Relaxed structures: Fm-3m Cu(111) on P63/mmc SrCuAs(0001)

6 cells of Cu(111) on 2 of SrCuAs(0001), with [1-21] along [2-1-10]; the film is strained by −3.0% and −3.0% in the plane and +1.8% along its normal. The learned potential PET-MAD placed the film on the substrate, for up to three pairs of terminations. DFT then relaxed up to 6 Å on each side of the interface, with the rest of the substrate held and the rest of the film rigid, and the same atoms of each slab alone.

The interface (12 As, 48 Cu and 12 Sr atoms), relaxed in r2SCAN+rVV10:
72
Lattice="-2.121 3.6737 0 -6.363 -3.6737 0 0 0 51.2" pbc="T T F"
Sr -6.303 -3.636 6.572
As -2.147 1.211 8.25
Cu -2.179 -1.258 8.264
As -4.235 -2.444 8.388
Cu -6.308 -1.192 8.402
Sr -4.231 0.007 10.433
Sr -0.011 -0.006 10.469
Cu -4.242 -2.449 12.563
As -6.363 -1.225 12.563
As -2.121 -1.225 12.563
Cu -2.121 1.225 12.563
Sr -4.242 0 14.691
Sr 0 0 14.691
As -4.242 -2.449 16.819
Cu -6.363 -1.225 16.819
Cu -2.121 -1.225 16.819
As -2.121 1.225 16.819
Sr -4.242 0 18.947
Sr 0 0 18.947
Cu -4.242 -2.449 21.075
As -6.363 -1.225 21.075
As -2.121 -1.225 21.075
Cu -2.121 1.225 21.075
Sr -4.242 0 23.203
Sr 0 0 23.203
As -4.242 -2.449 25.332
Cu -6.363 -1.225 25.332
Cu -2.121 -1.225 25.332
As -2.121 1.225 25.332
Sr -4.229 0.009 27.453
Sr -0.014 -0.008 27.481
As -6.362 -1.223 29.516
Cu -4.268 -2.463 29.55
As -2.116 -1.22 29.605
Cu -2.066 1.256 29.707
Sr -4.298 -0.03 31.59
Cu -5.278 -2.954 34.266
Cu -7.403 -1.739 34.272
Cu -3.167 -1.734 34.308
Cu -1.05 -0.515 34.265
Cu -5.294 -0.512 34.402
Cu -3.16 0.718 34.376
Cu -6.008 -1.729 36.404
Cu -8.12 -0.499 36.353
Cu -3.882 -0.489 36.44
Cu -6.011 0.741 36.412
Cu -1.75 0.729 36.394
Cu -3.884 1.965 36.403
Cu -6.728 -2.911 38.486
Cu -4.615 -1.68 38.501
Cu -6.734 -0.459 38.483
Cu -2.486 -0.453 38.498
Cu -4.613 0.774 38.5
Cu -2.485 1.992 38.479
Cu -5.308 -2.922 40.581
Cu -7.429 -1.697 40.581
Cu -3.187 -1.697 40.581
Cu -5.308 -0.473 40.581
Cu -1.066 -0.473 40.581
Cu -3.187 0.752 40.581
Cu -6.017 -1.704 42.646
Cu -8.138 -0.479 42.646
Cu -3.896 -0.479 42.646
Cu -6.017 0.745 42.646
Cu -1.775 0.745 42.646
Cu -3.896 1.97 42.646
Cu -6.723 -2.929 44.717
Cu -4.602 -1.704 44.717
Cu -6.723 -0.479 44.717
Cu -2.481 -0.479 44.717
Cu -4.602 0.745 44.717
Cu -2.481 1.97 44.717

The slab of P63/mmc SrCuAs(0001) alone (12 As, 12 Cu and 12 Sr atoms), relaxed in r2SCAN+rVV10:
36
Lattice="-2.121 3.6737 0 -6.363 -3.6737 0 0 0 38.4" pbc="T T F"
Sr -6.303 -3.636 6.826
Cu -2.179 -1.258 8.518
As -2.147 1.211 8.504
As -4.235 -2.444 8.642
Cu -6.308 -1.192 8.656
Sr -4.231 0.007 10.687
Sr -0.011 -0.006 10.723
Cu -4.242 -2.449 12.817
As -6.363 -1.225 12.817
As -2.121 -1.225 12.817
Cu -2.121 1.225 12.817
Sr -4.242 0 14.945
Sr 0 0 14.945
As -4.242 -2.449 17.073
Cu -6.363 -1.225 17.073
Cu -2.121 -1.225 17.073
As -2.121 1.225 17.073
Sr -4.242 0 19.201
Sr 0 0 19.201
Cu -4.242 -2.449 21.329
As -6.363 -1.225 21.329
As -2.121 -1.225 21.329
Cu -2.121 1.225 21.329
Sr -4.242 0 23.457
Sr 0 0 23.457
As -4.242 -2.449 25.585
Cu -6.363 -1.225 25.585
Cu -2.121 -1.225 25.585
As -2.121 1.225 25.585
Sr -4.23 0.007 27.69
Sr -2.133 3.666 27.731
As -6.368 -1.228 29.756
Cu -6.42 1.191 29.782
As -2.083 -1.202 29.946
Cu -2.064 1.258 29.934
Sr -4.318 -0.043 31.575

The strained slab of Fm-3m Cu(111) alone (36 Cu atoms), relaxed in r2SCAN+rVV10:
36
Lattice="-2.121 3.6737 0 -6.363 -3.6737 0 0 0 24" pbc="T T F"
Cu -5.281 -2.966 6.779
Cu -7.402 -1.741 6.779
Cu -3.16 -1.741 6.78
Cu -5.281 -0.517 6.78
Cu -1.039 -0.516 6.779
Cu -3.16 0.708 6.78
Cu -5.994 -1.73 8.854
Cu -8.115 -0.506 8.854
Cu -3.873 -0.506 8.855
Cu -5.994 0.719 8.855
Cu -1.752 0.719 8.855
Cu -3.873 1.943 8.855
Cu -6.724 -2.915 10.948
Cu -4.603 -1.69 10.948
Cu -6.724 -0.466 10.948
Cu -2.482 -0.466 10.948
Cu -4.603 0.759 10.948
Cu -2.482 1.984 10.948
Cu -5.298 -2.937 13.035
Cu -7.418 -1.713 13.035
Cu -3.177 -1.713 13.035
Cu -5.298 -0.488 13.035
Cu -1.056 -0.488 13.035
Cu -3.176 0.737 13.035
Cu -6.007 -1.719 15.1
Cu -8.128 -0.494 15.1
Cu -3.886 -0.494 15.1
Cu -6.007 0.73 15.1
Cu -1.765 0.73 15.1
Cu -3.886 1.955 15.1
Cu -6.713 -2.944 17.17
Cu -4.592 -1.719 17.17
Cu -6.713 -0.495 17.17
Cu -2.471 -0.495 17.17
Cu -4.592 0.73 17.17
Cu -2.471 1.954 17.17
